Relaxed structures: LiGaF4

In LiGaF4, every Ga atom was replaced by Al or In. Each began in the structure of LiGaF4, and the atoms and the lattice relaxed within its symmetry.

LiGaF4 (Cmmm), relaxed in r2SCAN (VASP):
{"group": "Cmmm", "cell": {"a": 6.286, "b": 6.611, "c": 2.989}, "sites": [["F", "4h", 0.2073, 0, 0.5], ["F", "4i", 0, 0.3104, 0], ["Ga", "2c", 0, 0.5, 0.5], ["Li", "2a", 0, 0, 0]]}

LiGaF4 (Cmmm), relaxed in PBEsol (Quantum ESPRESSO):
{"group": "Cmmm", "cell": {"a": 6.293, "b": 6.758, "c": 2.995}, "sites": [["F", "4h", 0.2075, 0, 0.5], ["F", "4i", 0, 0.3136, 0], ["Ga", "2c", 0, 0.5, 0.5], ["Li", "2a", 0, 0, 0]]}

LiAlF4 (Cmmm), relaxed in r2SCAN (VASP) (doubtful: two programs disagree under PBEsol):
{"group": "Cmmm", "cell": {"a": 6.155, "b": 6.577, "c": 2.849}, "sites": [["Al", "2c", 0, 0.5, 0.5], ["F", "4h", 0.2151, 0, 0.5], ["F", "4i", 0, 0.319, 0], ["Li", "2a", 0, 0, 0]]}

LiAlF4 (Cmmm), relaxed in PBEsol (Quantum ESPRESSO) (doubtful: two programs disagree under PBEsol):
{"group": "Cmmm", "cell": {"a": 6.182, "b": 6.768, "c": 2.862}, "sites": [["Al", "2c", 0, 0.5, 0.5], ["F", "4h", 0.2145, 0, 0.5], ["F", "4i", 0, 0.3228, 0], ["Li", "2a", 0, 0, 0]]}

LiInF4 (Cmmm), held on the lattice of LiGaF4, relaxed in r2SCAN (VASP):
{"group": "Cmmm", "cell": {"a": 6.286, "b": 6.61, "c": 2.989}, "sites": [["F", "4h", 0.1859, 0, 0.5], ["F", "4i", 0, 0.2836, 0], ["In", "2c", 0, 0.5, 0.5], ["Li", "2a", 0, 0, 0]]}

LiInF4 (Cmmm), held on the lattice of LiGaF4, relaxed in PBEsol (Quantum ESPRESSO):
{"group": "Cmmm", "cell": {"a": 6.293, "b": 6.759, "c": 2.995}, "sites": [["F", "4h", 0.1869, 0, 0.5], ["F", "4i", 0, 0.2878, 0], ["In", "2c", 0, 0.5, 0.5], ["Li", "2a", 0, 0, 0]]}
